Relaxed surfaces of InGaF4 (Pnma)

Miller indices refer to the conventional cell with roughly a = 5.7 Å, b = 13.0 Å, c = 5.3 Å. A slab's termination, or an adsorbate's site, needn't be the most stable one. Unless it was free, the lattice is the bulk crystal's, which may come from another functional.

A (010) slab (16 F, 4 Ga and 4 In atoms), relaxed in r2SCAN:
24
Lattice="5.344 0 0 0 5.6696 0 0 0 27.484" pbc="T T F"
Ga 2.258 0.751 7.453
F 1.989 2.424 8.563
F 0.841 5.575 8.593
F 4.363 1.772 9.897
F 3.639 4.636 9.86
In 5.343 0.03 10.475
In 2.679 2.866 10.457
F 0.965 3.933 10.996
F 1.694 1.122 11.083
F 4.631 0.32 12.394
F 3.395 3.194 12.367
Ga 0.085 1.721 13.74
Ga 2.587 4.556 13.744
F 4.621 0.359 15.117
F 3.385 3.154 15.09
F 0.978 3.957 16.401
F 1.707 1.098 16.488
In 5.337 0.031 17.027
In 2.673 2.865 17.009
F 4.377 1.801 17.624
F 3.654 4.606 17.587
F 1.831 2.741 18.891
F 0.683 5.259 18.921
Ga 0.414 3.585 20.031

A (010) slab (16 F, 4 Ga and 4 In atoms), relaxed in r2SCAN with the first 10 atoms held:
24
Lattice="5.344 0 0 0 5.6696 0 0 0 26.1119" pbc="T T F"
Ga 2.759 1.16 11.009
Ga 5.257 3.994 11.009
F 1.976 2.543 12.37
F 0.696 5.378 12.37
F 4.382 1.767 13.742
F 3.634 4.602 13.742
In 0 0 14.295
In 2.672 2.835 14.295
F 1.71 1.067 14.848
F 0.962 3.902 14.848
F 1.682 1.254 6.874
F 0.99 4.089 6.874
In 0.108 0.132 7.716
In 2.564 2.967 7.716
F 4.401 1.948 7.92
F 3.615 4.783 7.92
F 1.888 2.525 9.624
F 0.784 5.36 9.624
F 4.632 0.23 16.203
F 3.384 3.065 16.203
Ga 5.279 0.218 18.077
Ga 2.737 3.052 18.077
F 4.012 1.637 18.507
F 4.004 4.472 18.507

A (001) slab (32 F, 8 Ga and 8 In atoms), relaxed in r2SCAN:
48
Lattice="5.6696 0 0 0 13.144 0 0 0 25.028" pbc="T T F"
Ga 1.453 1.09 6.835
In 0.316 6.787 7.097
F 3.191 0.536 7.753
F 0.427 9.12 8.05
F 4.105 6.455 8.289
F 0.85 0.761 8.719
F 2.105 11.332 8.962
F 1.278 6.457 9.11
Ga 1.352 9.745 9.421
F 2.845 8.745 9.534
In 2.598 0.169 9.717
Ga 4.699 3.338 9.775
In 3.087 6.633 10.055
F 3.133 2.048 10.327
F 4.332 12.618 10.622
F 3.375 4.696 10.662
F 0.426 9.929 10.89
F 4.802 7.287 11.042
F 1.512 12.711 11.362
F 0.09 2.049 11.589
F 2.047 7.231 11.783
F 0.477 4.84 11.867
In 5.411 0.14 12.323
Ga 4.075 9.878 12.369
Ga 1.594 3.306 12.659
In 0.259 6.712 12.705
F 3.623 0.659 13.245
F 5.193 11.412 13.161
F 5.58 8.621 13.439
F 4.157 6.139 13.666
F 0.868 0.715 13.986
F 5.244 3.357 14.138
F 1.338 6.046 14.406
F 2.294 11.268 14.366
F 2.537 8.62 14.701
In 2.583 0.061 14.973
In 3.072 6.741 15.311
Ga 0.971 9.91 15.253
F 2.824 2.173 15.494
Ga 4.317 3.173 15.607
F 4.392 13.029 15.918
F 3.564 4.76 16.066
F 4.82 7.333 16.309
F 1.565 13.027 16.739
F 5.243 2.548 16.978
F 2.479 7.108 17.275
In 5.354 0.215 17.931
Ga 4.216 7.662 18.193
